Relaxed structures from a DFT study of RhH(PF3)4 adsorbed on Al/Rh-terminated RhAl(110) precovered with 1.7 CH3CH(CH2)CH3 per nm²

They can include metastable forms and reference structures, such as a clean host or a free molecule. Learned potentials proposed many of the starting structures, and made any amorphous part.

A slab (Al56C12H27Rh56), relaxed in rev-vdW-DF2 with the first 56 atoms held:
151
Lattice="14.6469 0 0 -4.8823 12.0831 0 0 0 25" pbc="T T F"
Al 3.662 0 6
Al 10.985 0 6
Rh 1.221 0.863 6
Rh 8.544 0.863 6
Al 6.103 1.726 6
Al 13.426 1.726 6
Rh 3.662 2.589 6
Rh 10.985 2.589 6
Al 1.221 3.452 6
Al 8.544 3.452 6
Rh -1.221 4.315 6
Rh 6.103 4.315 6
Al 3.662 5.178 6
Al 10.985 5.178 6
Rh 1.221 6.042 6
Rh 8.544 6.042 6
Al -1.221 6.905 6
Al 6.103 6.905 6
Rh 3.662 7.768 6
Rh 10.985 7.768 6
Al 1.221 8.631 6
Al 8.544 8.631 6
Rh -1.221 9.494 6
Rh 6.103 9.494 6
Al -3.662 10.357 6
Al 3.662 10.357 6
Rh 1.221 11.22 6
Rh 8.544 11.22 6
Al 0 0 8.114
Al 7.323 0 8.114
Rh 4.882 0.863 8.114
Rh 12.206 0.863 8.114
Al 2.441 1.726 8.114
Al 9.765 1.726 8.114
Rh 0 2.589 8.114
Rh 7.323 2.589 8.114
Al 4.882 3.452 8.114
Al 12.206 3.452 8.114
Rh 2.441 4.315 8.114
Rh 9.765 4.315 8.114
Al 0 5.178 8.114
Al 7.323 5.178 8.114
Rh -2.441 6.042 8.114
Rh 4.882 6.042 8.114
Al 2.441 6.905 8.114
Al 9.765 6.905 8.114
Rh 0 7.768 8.114
Rh 7.323 7.768 8.114
Al -2.441 8.631 8.114
Al 4.882 8.631 8.114
Rh 2.441 9.494 8.114
Rh 9.765 9.494 8.114
Al 0 10.357 8.114
Al 7.323 10.357 8.114
Rh -2.441 11.22 8.114
Rh 4.882 11.22 8.114
Rh 8.562 0.838 10.173
Rh 1.224 0.855 10.187
Al 13.424 1.727 10.239
Rh 3.676 2.576 10.187
Rh 10.984 2.588 10.183
Al 8.544 3.448 10.232
Al 1.222 3.453 10.242
Rh -1.221 4.315 10.183
Rh 6.089 4.335 10.176
Al 10.984 5.177 10.24
Rh 1.222 6.041 10.184
Rh 8.546 6.034 10.177
Al -1.224 6.905 10.238
Rh 3.68 7.749 10.183
Rh 10.982 7.769 10.181
Al 1.226 8.634 10.241
Al 8.54 8.627 10.234
Rh -1.227 9.504 10.187
Rh 6.091 9.512 10.176
Al -3.666 10.354 10.244
Rh 1.213 11.236 10.181
Rh 8.541 11.22 10.182
Al 3.664 0.003 10.267
Al 10.985 0.001 10.264
Al 6.109 1.732 10.257
Al 3.662 5.177 10.264
Al 6.107 6.906 10.261
Al 3.66 10.35 10.257
Rh 12.211 0.874 12.25
Rh -0.003 2.585 12.244
Rh 7.338 2.61 12.225
Rh 9.763 4.315 12.25
Rh 12.202 6.042 12.247
Rh -0.011 7.772 12.243
Rh 7.336 7.78 12.235
Rh 9.753 9.489 12.246
Al 7.326 0.027 12.349
Rh 2.431 4.316 12.264
Rh 2.431 9.502 12.252
Rh -2.449 11.214 12.274
Al 14.628 -0.001 12.398
Rh 4.864 0.879 12.384
Al 2.442 1.738 12.37
Al 9.753 1.727 12.4
Al 4.9 3.469 12.373
Al 12.2 3.459 12.421
Al -0.019 5.186 12.404
Al 7.319 5.182 12.384
Rh 4.862 6.06 12.383
Al 2.437 6.922 12.369
Al 9.761 6.894 12.42
Al -2.45 8.614 12.401
Al 4.896 8.639 12.375
Al 0.01 10.37 12.368
Al 7.308 10.352 12.393
Rh 4.869 11.231 12.381
H 2.564 4.5 14.405
H 2.585 9.713 14.439
H -2.361 11.383 14.374
C 5.054 0.636 14.566
C 5.073 5.834 14.566
C 5.041 11.154 14.574
H 5.747 1.45 14.827
H 5.575 4.885 14.835
H 5.787 6.632 14.819
H 0.692 11.781 14.827
H 5.724 11.984 14.812
H 5.568 10.232 14.881
H 8.019 0.019 15.002
H 3.186 1.599 15.106
H 3.219 6.838 15.076
C 3.799 0.738 15.44
C 2.936 4.738 15.435
C 3.819 5.979 15.437
C 3.766 11.287 15.416
C -1.953 11.572 15.404
C 2.942 10.007 15.459
H -1.38 10.673 15.686
H 3.497 3.855 15.783
H 3.544 9.165 15.841
H 2.044 4.859 16.069
H 2.047 10.108 16.093
H -2.829 11.654 16.066
C 4.14 11.703 16.849
H 9.571 0.574 16.852
C 4.226 1.016 16.893
C 4.244 6.295 16.883
H 4.848 7.214 16.926
H 4.821 1.939 16.96
H 4.844 0.188 17.278
H 4.853 5.473 17.294
H 4.782 10.94 17.319
H 3.367 6.429 17.535
H 3.24 11.823 17.474
H 3.35 1.122 17.553

A slab (Al56C12H27Rh56), relaxed in rev-vdW-DF2 with the first 56 atoms held:
151
Lattice="14.6469 0 0 -4.8823 12.0831 0 0 0 25" pbc="T T F"
Al 3.662 0 6
Al 10.985 0 6
Rh 1.221 0.863 6
Rh 8.544 0.863 6
Al 6.103 1.726 6
Al 13.426 1.726 6
Rh 3.662 2.589 6
Rh 10.985 2.589 6
Al 1.221 3.452 6
Al 8.544 3.452 6
Rh -1.221 4.315 6
Rh 6.103 4.315 6
Al 3.662 5.178 6
Al 10.985 5.178 6
Rh 1.221 6.042 6
Rh 8.544 6.042 6
Al -1.221 6.905 6
Al 6.103 6.905 6
Rh 3.662 7.768 6
Rh 10.985 7.768 6
Al 1.221 8.631 6
Al 8.544 8.631 6
Rh -1.221 9.494 6
Rh 6.103 9.494 6
Al -3.662 10.357 6
Al 3.662 10.357 6
Rh 1.221 11.22 6
Rh 8.544 11.22 6
Al 0 0 8.114
Al 7.323 0 8.114
Rh 4.882 0.863 8.114
Rh 12.206 0.863 8.114
Al 2.441 1.726 8.114
Al 9.765 1.726 8.114
Rh 0 2.589 8.114
Rh 7.323 2.589 8.114
Al 4.882 3.452 8.114
Al 12.206 3.452 8.114
Rh 2.441 4.315 8.114
Rh 9.765 4.315 8.114
Al 0 5.178 8.114
Al 7.323 5.178 8.114
Rh -2.441 6.042 8.114
Rh 4.882 6.042 8.114
Al 2.441 6.905 8.114
Al 9.765 6.905 8.114
Rh 0 7.768 8.114
Rh 7.323 7.768 8.114
Al -2.441 8.631 8.114
Al 4.882 8.631 8.114
Rh 2.441 9.494 8.114
Rh 9.765 9.494 8.114
Al 0 10.357 8.114
Al 7.323 10.357 8.114
Rh -2.441 11.22 8.114
Rh 4.882 11.22 8.114
Al 10.989 0.005 10.235
Rh 1.215 0.874 10.178
Rh 8.539 0.872 10.188
Al 6.098 1.72 10.243
Al 13.421 1.722 10.239
Rh 3.648 2.606 10.178
Rh 10.972 2.612 10.176
Rh -1.226 4.322 10.188
Rh 6.102 4.317 10.193
Rh 1.22 6.038 10.174
Rh 8.559 6.025 10.173
Al 6.108 6.912 10.243
Rh 3.665 7.761 10.188
Rh 10.994 7.756 10.189
Al 8.547 8.632 10.235
Rh -1.208 9.472 10.177
Rh 6.099 9.501 10.178
Al -3.659 10.359 10.239
Al 3.666 10.361 10.242
Rh 1.223 11.21 10.179
Rh 8.55 11.213 10.177
Al -1.225 12.08 10.232
Al 1.216 3.451 10.259
Al 8.544 3.45 10.264
Al 3.662 5.18 10.259
Al 10.984 5.178 10.274
Al -1.221 6.901 10.263
Al 1.224 8.629 10.256
Rh 4.87 0.844 12.235
Rh 12.204 0.857 12.235
Rh -0.018 2.585 12.247
Rh 7.333 7.784 12.234
Rh 2.458 9.495 12.246
Rh 9.771 9.487 12.246
Rh -2.444 11.227 12.237
Rh 4.89 11.237 12.248
Rh 7.309 2.59 12.268
Rh -2.437 6.041 12.279
Rh 4.892 6.043 12.269
Al 2.442 1.718 12.396
Al 9.788 1.73 12.4
Al 4.856 3.422 12.365
Al 12.186 3.428 12.397
Rh 2.44 4.316 12.371
Rh 9.744 4.308 12.382
Al 0.021 5.186 12.359
Al 7.348 5.21 12.369
Al 2.427 6.89 12.353
Al 9.749 6.909 12.396
Rh 0.017 7.768 12.364
Al -2.431 8.662 12.394
Al 4.899 8.655 12.401
Al -0.021 10.353 12.394
Al 7.333 10.364 12.422
Al 2.439 12.072 12.396
Al 9.763 12.075 12.419
H 7.375 2.752 14.378
H 4.761 5.836 14.391
H -2.214 6.281 14.424
C 2.363 4.269 14.566
C 9.731 4.368 14.585
C 0.167 7.838 14.557
H 1.747 3.387 14.8
H 10.323 5.261 14.827
H 0.791 8.719 14.773
H 10.321 3.506 14.942
H 1.778 5.14 14.912
H 7.743 5.179 14.922
H 0.761 6.968 14.892
H 4.328 3.431 14.958
H -1.782 8.684 15.002
C 7.68 3.084 15.407
C 3.659 4.212 15.383
C 8.417 4.416 15.372
C 4.415 5.534 15.414
C -1.867 6.581 15.447
C -1.107 7.899 15.405
H 8.321 2.285 15.815
H -1.227 5.761 15.816
H 3.773 6.351 15.783
H 6.755 3.132 16.001
H 5.316 5.485 16.044
H 11.885 6.641 16.084
H 2.839 2.794 16.835
C 3.332 3.777 16.823
C 8.7 4.882 16.811
H 9.166 5.878 16.816
C -0.74 8.323 16.839
H -0.241 9.303 16.844
H 9.387 4.182 17.315
H 2.655 4.504 17.301
H -0.055 7.59 17.294
H 4.245 3.71 17.436
H 7.773 4.934 17.404
H -1.637 8.391 17.474

A slab (Al56C12H27Rh56), relaxed in rev-vdW-DF2 with the first 56 atoms held:
151
Lattice="14.6469 0 0 -4.8823 12.0831 0 0 0 25" pbc="T T F"
Al 3.662 0 6
Al 10.985 0 6
Rh 1.221 0.863 6
Rh 8.544 0.863 6
Al 6.103 1.726 6
Al 13.426 1.726 6
Rh 3.662 2.589 6
Rh 10.985 2.589 6
Al 1.221 3.452 6
Al 8.544 3.452 6
Rh -1.221 4.315 6
Rh 6.103 4.315 6
Al 3.662 5.178 6
Al 10.985 5.178 6
Rh 1.221 6.042 6
Rh 8.544 6.042 6
Al -1.221 6.905 6
Al 6.103 6.905 6
Rh 3.662 7.768 6
Rh 10.985 7.768 6
Al 1.221 8.631 6
Al 8.544 8.631 6
Rh -1.221 9.494 6
Rh 6.103 9.494 6
Al -3.662 10.357 6
Al 3.662 10.357 6
Rh 1.221 11.22 6
Rh 8.544 11.22 6
Al 0 0 8.114
Al 7.323 0 8.114
Rh 4.882 0.863 8.114
Rh 12.206 0.863 8.114
Al 2.441 1.726 8.114
Al 9.765 1.726 8.114
Rh 0 2.589 8.114
Rh 7.323 2.589 8.114
Al 4.882 3.452 8.114
Al 12.206 3.452 8.114
Rh 2.441 4.315 8.114
Rh 9.765 4.315 8.114
Al 0 5.178 8.114
Al 7.323 5.178 8.114
Rh -2.441 6.042 8.114
Rh 4.882 6.042 8.114
Al 2.441 6.905 8.114
Al 9.765 6.905 8.114
Rh 0 7.768 8.114
Rh 7.323 7.768 8.114
Al -2.441 8.631 8.114
Al 4.882 8.631 8.114
Rh 2.441 9.494 8.114
Rh 9.765 9.494 8.114
Al 0 10.357 8.114
Al 7.323 10.357 8.114
Rh -2.441 11.22 8.114
Rh 4.882 11.22 8.114
Al 10.991 0.001 10.237
Rh 1.214 0.873 10.177
Rh 8.544 0.867 10.185
Al 6.103 1.725 10.243
Al 13.421 1.722 10.234
Rh 3.66 2.591 10.185
Rh 10.972 2.61 10.174
Al 1.217 3.453 10.243
Rh -1.23 4.324 10.187
Rh 6.095 4.329 10.182
Rh 8.558 6.026 10.175
Rh 1.213 6.054 10.182
Rh 3.677 7.75 10.179
Rh 10.993 7.758 10.19
Al 8.547 8.631 10.24
Rh -1.205 9.47 10.177
Rh 6.098 9.497 10.181
Al -3.659 10.358 10.236
Al 3.663 10.359 10.239
Rh 1.214 11.222 10.179
Rh 8.55 11.21 10.177
Al -1.227 12.079 10.234
Al 8.542 3.45 10.26
Al 3.66 5.176 10.261
Al 10.981 5.178 10.273
Al -1.219 6.903 10.269
Al 6.108 6.91 10.26
Al 1.226 8.634 10.259
Rh 4.867 0.856 12.246
Rh 12.208 0.864 12.231
Rh -0.019 2.588 12.244
Rh 7.331 7.788 12.241
Rh 2.454 9.509 12.238
Rh 9.779 9.492 12.247
Rh -2.443 11.221 12.232
Rh 7.315 2.588 12.259
Rh 2.434 4.311 12.262
Rh -2.443 6.043 12.28
Rh 4.89 11.232 12.25
Al 2.424 1.709 12.405
Al 9.793 1.729 12.396
Al 12.181 3.428 12.395
Al 4.884 3.452 12.365
Rh 9.727 4.317 12.379
Al 0.001 5.177 12.369
Al 7.322 5.203 12.357
Rh 4.882 6.039 12.382
Al 2.46 6.922 12.356
Al 9.745 6.909 12.396
Rh 0.026 7.759 12.382
Al 4.878 8.64 12.397
Al -2.419 8.659 12.392
Al -0.02 10.352 12.394
Al 7.333 10.37 12.418
Al 2.441 12.079 12.394
Al 9.762 12.079 12.419
H 7.332 2.801 14.373
H 2.507 4.61 14.4
H -2.266 6.342 14.431
C 9.835 4.157 14.573
C 4.949 6.058 14.58
C 0.08 7.905 14.578
H 10.532 4.966 14.832
H 5.63 6.888 14.822
H 0.725 8.768 14.803
H 10.335 3.218 14.875
H 5.459 5.138 14.916
H 0.635 7.016 14.923
H 3.036 7.023 14.936
H -1.875 8.786 14.939
H 7.959 5.158 15.01
C 7.685 3.06 15.408
C 8.555 4.309 15.405
C 2.821 4.935 15.427
C 3.652 6.211 15.381
C -1.214 8.011 15.388
C -1.985 6.699 15.456
H 8.244 2.185 15.778
H 3.4 4.1 15.857
H -1.374 5.901 15.911
H 6.778 3.183 16.021
H 1.898 5.058 16.015
H 11.728 6.798 16.03
C 3.987 6.653 16.817
H 4.536 7.606 16.817
C -0.89 8.49 16.814
H -0.391 9.47 16.795
C 8.931 4.668 16.855
H 9.504 5.606 16.892
H 9.551 3.873 17.301
H 4.617 5.898 17.315
H -0.216 7.776 17.315
H 3.072 6.782 17.417
H -1.803 8.58 17.422
H 8.032 4.791 17.479

A slab (Al56C12H27Rh56), relaxed in rev-vdW-DF2 with the first 56 atoms held:
151
Lattice="14.6469 0 0 -4.8823 12.0831 0 0 0 25" pbc="T T F"
Al 3.662 0 6
Al 10.985 0 6
Rh 1.221 0.863 6
Rh 8.544 0.863 6
Al 6.103 1.726 6
Al 13.426 1.726 6
Rh 3.662 2.589 6
Rh 10.985 2.589 6
Al 1.221 3.452 6
Al 8.544 3.452 6
Rh -1.221 4.315 6
Rh 6.103 4.315 6
Al 3.662 5.178 6
Al 10.985 5.178 6
Rh 1.221 6.042 6
Rh 8.544 6.042 6
Al -1.221 6.905 6
Al 6.103 6.905 6
Rh 3.662 7.768 6
Rh 10.985 7.768 6
Al 1.221 8.631 6
Al 8.544 8.631 6
Rh -1.221 9.494 6
Rh 6.103 9.494 6
Al -3.662 10.357 6
Al 3.662 10.357 6
Rh 1.221 11.22 6
Rh 8.544 11.22 6
Al 0 0 8.114
Al 7.323 0 8.114
Rh 4.882 0.863 8.114
Rh 12.206 0.863 8.114
Al 2.441 1.726 8.114
Al 9.765 1.726 8.114
Rh 0 2.589 8.114
Rh 7.323 2.589 8.114
Al 4.882 3.452 8.114
Al 12.206 3.452 8.114
Rh 2.441 4.315 8.114
Rh 9.765 4.315 8.114
Al 0 5.178 8.114
Al 7.323 5.178 8.114
Rh -2.441 6.042 8.114
Rh 4.882 6.042 8.114
Al 2.441 6.905 8.114
Al 9.765 6.905 8.114
Rh 0 7.768 8.114
Rh 7.323 7.768 8.114
Al -2.441 8.631 8.114
Al 4.882 8.631 8.114
Rh 2.441 9.494 8.114
Rh 9.765 9.494 8.114
Al 0 10.357 8.114
Al 7.323 10.357 8.114
Rh -2.441 11.22 8.114
Rh 4.882 11.22 8.114
Al 10.989 0.005 10.235
Rh 1.216 0.874 10.178
Rh 8.539 0.872 10.188
Al 6.098 1.72 10.243
Al 13.421 1.722 10.239
Rh 3.648 2.606 10.178
Rh 10.972 2.612 10.176
Rh -1.226 4.322 10.188
Rh 6.102 4.317 10.193
Rh 1.22 6.038 10.174
Rh 8.559 6.025 10.173
Al 6.108 6.912 10.243
Rh 3.665 7.761 10.188
Rh 10.994 7.756 10.189
Al 8.547 8.632 10.235
Rh -1.207 9.472 10.177
Rh 6.099 9.501 10.178
Al -3.659 10.359 10.239
Al 3.666 10.361 10.242
Rh 1.223 11.21 10.179
Rh 8.55 11.213 10.177
Al -1.225 12.08 10.232
Al 1.216 3.451 10.259
Al 8.544 3.451 10.264
Al 3.662 5.18 10.259
Al 10.984 5.178 10.274
Al -1.221 6.901 10.263
Al 1.224 8.629 10.256
Rh 4.87 0.844 12.235
Rh 12.204 0.857 12.235
Rh -0.018 2.585 12.247
Rh 7.334 7.783 12.233
Rh 2.458 9.495 12.246
Rh 9.771 9.487 12.246
Rh -2.443 11.227 12.237
Rh 4.89 11.237 12.248
Rh 7.309 2.59 12.268
Rh -2.436 6.042 12.279
Rh 4.892 6.043 12.269
Al 2.442 1.718 12.396
Al 9.788 1.73 12.4
Al 4.856 3.422 12.366
Al 12.187 3.428 12.397
Rh 2.44 4.316 12.371
Rh 9.745 4.307 12.381
Al 0.021 5.186 12.359
Al 7.348 5.21 12.369
Al 2.427 6.89 12.353
Al 9.749 6.909 12.396
Rh 0.018 7.768 12.364
Al -2.43 8.661 12.395
Al 4.899 8.655 12.4
Al -0.02 10.353 12.394
Al 7.333 10.364 12.422
Al 2.439 12.072 12.396
Al 9.763 12.075 12.419
H 7.381 2.752 14.38
H 4.756 5.841 14.392
H -2.211 6.28 14.425
C 2.359 4.268 14.566
C 9.723 4.386 14.584
C 0.171 7.836 14.556
H 1.746 3.384 14.799
H 10.309 5.284 14.824
H 0.794 8.718 14.772
H 10.318 3.529 14.946
H 1.771 5.137 14.912
H 7.728 5.186 14.909
H 0.764 6.966 14.891
H 4.326 3.436 14.96
H -1.778 8.682 15.004
C 7.68 3.093 15.408
C 3.655 4.215 15.384
C 8.406 4.43 15.367
C 4.407 5.539 15.415
C -1.863 6.579 15.448
C -1.103 7.897 15.406
H 8.325 2.301 15.824
H -1.223 5.759 15.816
H 3.763 6.355 15.782
H 6.752 3.138 15.999
H 5.308 5.492 16.047
H 11.889 6.639 16.086
H 2.837 2.796 16.835
C 3.328 3.779 16.823
C 8.681 4.909 16.803
H 9.138 5.909 16.802
C -0.734 8.32 16.84
H -0.235 9.3 16.845
H 9.373 4.219 17.314
H 2.649 4.505 17.301
H -0.048 7.587 17.294
H 4.241 3.715 17.437
H 7.752 4.957 17.393
H -1.63 8.388 17.476

A slab (Al56C12F12H28P4Rh57), relaxed in rev-vdW-DF2 with the first 56 atoms held:
169
Lattice="14.6469 0 0 -4.8823 12.0831 0 0 0 27.5" pbc="T T F"
Al 3.662 0 6
Al 10.985 0 6
Rh 1.221 0.863 6
Rh 8.544 0.863 6
Al 6.103 1.726 6
Al 13.426 1.726 6
Rh 3.662 2.589 6
Rh 10.985 2.589 6
Al 1.221 3.452 6
Al 8.544 3.452 6
Rh -1.221 4.315 6
Rh 6.103 4.315 6
Al 3.662 5.178 6
Al 10.985 5.178 6
Rh 1.221 6.042 6
Rh 8.544 6.042 6
Al -1.221 6.905 6
Al 6.103 6.905 6
Rh 3.662 7.768 6
Rh 10.985 7.768 6
Al 1.221 8.631 6
Al 8.544 8.631 6
Rh -1.221 9.494 6
Rh 6.103 9.494 6
Al -3.662 10.357 6
Al 3.662 10.357 6
Rh 1.221 11.22 6
Rh 8.544 11.22 6
Al 0 0 8.114
Al 7.323 0 8.114
Rh 4.882 0.863 8.114
Rh 12.206 0.863 8.114
Al 2.441 1.726 8.114
Al 9.765 1.726 8.114
Rh 0 2.589 8.114
Rh 7.323 2.589 8.114
Al 4.882 3.452 8.114
Al 12.206 3.452 8.114
Rh 2.441 4.315 8.114
Rh 9.765 4.315 8.114
Al 0 5.178 8.114
Al 7.323 5.178 8.114
Rh -2.441 6.042 8.114
Rh 4.882 6.042 8.114
Al 2.441 6.905 8.114
Al 9.765 6.905 8.114
Rh 0 7.768 8.114
Rh 7.323 7.768 8.114
Al -2.441 8.631 8.114
Al 4.882 8.631 8.114
Rh 2.441 9.494 8.114
Rh 9.765 9.494 8.114
Al 0 10.357 8.114
Al 7.323 10.357 8.114
Rh -2.441 11.22 8.114
Rh 4.882 11.22 8.114
Rh 1.237 0.838 10.174
Rh 8.549 0.856 10.187
Al 6.102 1.728 10.239
Rh 3.661 2.588 10.183
Rh 11 2.577 10.188
Al 1.219 3.448 10.232
Al 8.547 3.454 10.243
Rh -1.24 4.338 10.178
Rh 6.101 4.317 10.184
Al 3.662 5.177 10.243
Rh 1.221 6.033 10.175
Rh 8.543 6.041 10.186
Al 6.098 6.903 10.243
Rh 11.001 7.75 10.181
Rh 3.659 7.769 10.18
Al 1.217 8.628 10.232
Al 8.549 8.633 10.239
Rh -1.233 9.513 10.175
Rh 6.098 9.503 10.187
Al 3.659 10.357 10.243
Rh 1.218 11.221 10.182
Rh 8.537 11.235 10.18
Al 3.661 0.001 10.265
Al 10.987 0.004 10.266
Al 13.431 1.733 10.257
Al 10.982 5.178 10.264
Al -1.217 6.908 10.258
Al -3.665 10.35 10.256
Rh 4.889 0.874 12.249
Rh 0.015 2.606 12.226
Rh 7.322 2.587 12.244
Rh 2.44 4.314 12.249
Rh 0.014 7.783 12.23
Rh 7.314 7.771 12.245
Rh 2.431 9.491 12.243
Al 0.003 0.024 12.349
Rh 9.757 4.319 12.265
Rh 4.872 6.042 12.267
Rh 9.755 9.496 12.251
Rh 4.876 11.214 12.274
Al 7.308 0.004 12.398
Rh 12.186 0.876 12.382
Al 2.431 1.725 12.398
Al 9.767 1.742 12.377
Al 4.881 3.459 12.42
Al 12.225 3.469 12.381
Al -0.005 5.177 12.387
Al 7.305 5.181 12.408
Rh -2.437 6.068 12.387
Al 2.436 6.891 12.395
Al 9.768 6.913 12.376
Al -2.427 8.644 12.361
Al 4.876 8.615 12.392
Al -0.015 10.355 12.39
Al 7.334 10.372 12.366
Rh -2.456 11.228 12.383
H 9.913 9.686 14.43
H 4.94 11.406 14.365
H 10.07 4.447 14.493
C 12.395 0.596 14.558
C -2.224 6.067 14.575
C -2.282 11.145 14.577
H 13.101 1.399 14.821
H -1.173 6.324 14.783
H 8.024 11.731 14.807
H -1.614 11.987 14.815
H 11.83 6.928 14.93
H -1.737 10.232 14.881
H 12.482 3.926 14.953
H -4.193 12.069 15.023
H 10.561 1.591 15.144
H 4.142 6.232 15.159
C 11.152 0.704 15.447
C 12.03 4.839 15.403
C -3.557 11.253 15.424
C 5.368 11.562 15.393
C 10.521 4.642 15.498
C 10.274 9.966 15.453
F 4.187 3.102 15.736
F 7.193 5.616 15.732
F 6.776 7.954 15.749
F 3.053 9.191 15.651
H 5.921 10.643 15.65
F 1.968 3.95 15.772
F 1.272 7.624 15.786
H 10.883 9.123 15.822
H 10.032 5.547 15.895
H 10.252 3.791 16.142
H 9.38 10.053 16.091
H 4.501 11.652 16.066
P 3.339 4.181 16.522
P 6.292 6.655 16.511
P 2.653 7.917 16.497
H -0.921 5.043 16.77
C 12.628 4.98 16.814
Rh 4.117 6.256 16.789
H 2.248 0.524 16.877
C 11.603 0.925 16.904
C -3.178 11.651 16.862
H 12.239 1.818 16.989
H 12.188 0.06 17.26
H 12.254 5.897 17.298
H -2.53 10.885 17.318
H 12.356 4.126 17.454
H -4.076 11.758 17.492
H 10.739 1.05 17.576
F 3.027 3.308 17.808
F 7.212 6.812 17.793
F 2.084 8.672 17.768
P 4.109 6.275 19.044
F 4.992 5.229 19.819
F 2.751 6.043 19.803
F 4.577 7.575 19.797

A slab (Al56C12F12H28P4Rh57), relaxed in rev-vdW-DF2 with the first 56 atoms held:
169
Lattice="14.6469 0 0 -4.8823 12.0831 0 0 0 27.5" pbc="T T F"
Al 3.662 0 6
Al 10.985 0 6
Rh 1.221 0.863 6
Rh 8.544 0.863 6
Al 6.103 1.726 6
Al 13.426 1.726 6
Rh 3.662 2.589 6
Rh 10.985 2.589 6
Al 1.221 3.452 6
Al 8.544 3.452 6
Rh -1.221 4.315 6
Rh 6.103 4.315 6
Al 3.662 5.178 6
Al 10.985 5.178 6
Rh 1.221 6.042 6
Rh 8.544 6.042 6
Al -1.221 6.905 6
Al 6.103 6.905 6
Rh 3.662 7.768 6
Rh 10.985 7.768 6
Al 1.221 8.631 6
Al 8.544 8.631 6
Rh -1.221 9.494 6
Rh 6.103 9.494 6
Al -3.662 10.357 6
Al 3.662 10.357 6
Rh 1.221 11.22 6
Rh 8.544 11.22 6
Al 0 0 8.114
Al 7.323 0 8.114
Rh 4.882 0.863 8.114
Rh 12.206 0.863 8.114
Al 2.441 1.726 8.114
Al 9.765 1.726 8.114
Rh 0 2.589 8.114
Rh 7.323 2.589 8.114
Al 4.882 3.452 8.114
Al 12.206 3.452 8.114
Rh 2.441 4.315 8.114
Rh 9.765 4.315 8.114
Al 0 5.178 8.114
Al 7.323 5.178 8.114
Rh -2.441 6.042 8.114
Rh 4.882 6.042 8.114
Al 2.441 6.905 8.114
Al 9.765 6.905 8.114
Rh 0 7.768 8.114
Rh 7.323 7.768 8.114
Al -2.441 8.631 8.114
Al 4.882 8.631 8.114
Rh 2.441 9.494 8.114
Rh 9.765 9.494 8.114
Al 0 10.357 8.114
Al 7.323 10.357 8.114
Rh -2.441 11.22 8.114
Rh 4.882 11.22 8.114
Al 10.984 0.003 10.233
Rh 1.237 0.839 10.178
Rh 8.538 0.868 10.177
Al 6.102 1.724 10.243
Al 13.43 1.724 10.235
Rh 3.653 2.604 10.185
Rh 10.986 2.591 10.177
Al 8.548 3.452 10.24
Rh -1.215 4.315 10.175
Rh 6.096 4.323 10.19
Al 10.989 5.171 10.242
Rh 1.24 6.015 10.173
Rh 8.535 6.043 10.184
Al -1.215 6.907 10.227
Rh 3.667 7.759 10.188
Rh 10.985 7.776 10.183
Al 1.216 8.625 10.233
Al 8.545 8.63 10.233
Rh -1.239 9.522 10.174
Rh 6.113 9.492 10.19
Al 3.66 10.356 10.236
Rh 1.218 11.22 10.186
Rh 8.546 11.206 10.194
Al 3.663 0.002 10.264
Al 1.222 3.446 10.259
Al 3.664 5.181 10.268
Al 6.108 6.912 10.263
Al -3.666 10.354 10.289
Rh 12.212 0.85 12.232
Rh -0.008 2.579 12.237
Rh 7.333 2.596 12.246
Rh -2.417 6.032 12.241
Rh -0.005 7.758 12.215
Rh 2.436 9.485 12.245
Rh 4.887 11.214 12.229
Rh 4.894 0.858 12.262
Rh 9.775 4.292 12.267
Rh 4.89 6.057 12.282
Rh 7.4 7.767 12.293
Rh 9.745 9.417 12.289
Al 2.435 1.724 12.368
Al 9.771 1.712 12.401
Al 4.882 3.442 12.376
Al 12.21 3.446 12.405
Rh 2.454 4.295 12.383
Al 0.018 5.182 12.387
Al 7.344 5.18 12.394
Al 9.816 6.833 12.356
Al 2.405 6.898 12.39
Al -2.421 8.633 12.389
Al 4.883 8.652 12.377
Al -0.008 10.321 12.391
Rh -2.438 11.236 12.4
Al 2.46 12.068 12.4
Al 9.764 12.08 12.379
Al 7.31 10.367 12.467
C 8.128 9.154 14.168
H 4.753 0.711 14.396
H 4.676 5.961 14.408
H 7.811 8.113 14.423
H 9.224 9.138 14.387
C 2.222 4.376 14.574
H 6.921 10.979 14.636
C -2.414 11.095 14.597
H 1.662 3.458 14.813
H -2.979 10.178 14.83
H 1.557 5.213 14.856
H -0.403 10.348 14.949
H -3.036 11.935 14.955
H 4.192 3.664 15.145
H 10.23 4.267 15.163
C 7.439 10.136 15.162
H 5.607 8.954 15.297
C 4.47 0.364 15.426
C 4.175 5.799 15.4
C -1.104 11.091 15.39
C 3.473 4.448 15.457
H 3.46 6.628 15.54
H 9.223 11.357 15.469
F 7.491 5.653 15.643
F -1.812 6.072 15.723
F 10.835 7.359 15.709
H 3.805 1.138 15.846
F 10.494 1.128 15.8
F 12.613 2.2 15.766
F 7.224 3.298 15.805
H 5.401 0.343 16.013
C 6.357 9.412 15.962
C 8.493 10.782 16.062
H 4.965 5.891 16.16
P 11.243 2.305 16.545
P 8.05 4.447 16.507
P 11.461 6.131 16.493
H 6.802 8.61 16.573
H 9.046 10.009 16.621
H 5.831 10.111 16.63
Rh 10.248 4.285 16.798
H -1.828 9.615 16.836
C -1.385 10.622 16.83
H 8.029 11.466 16.788
C 3.073 4.147 16.914
H 2.583 3.165 16.995
H 2.367 4.907 17.286
H -2.091 11.307 17.327
H -0.46 10.594 17.427
H 3.954 4.146 17.576
F 11.668 1.495 17.842
F 7.105 4.639 17.767
F -2.686 6.934 17.765
P 10.255 4.31 19.054
F 9.48 3.183 19.832
F 11.628 4.217 19.817
F 9.658 5.56 19.801
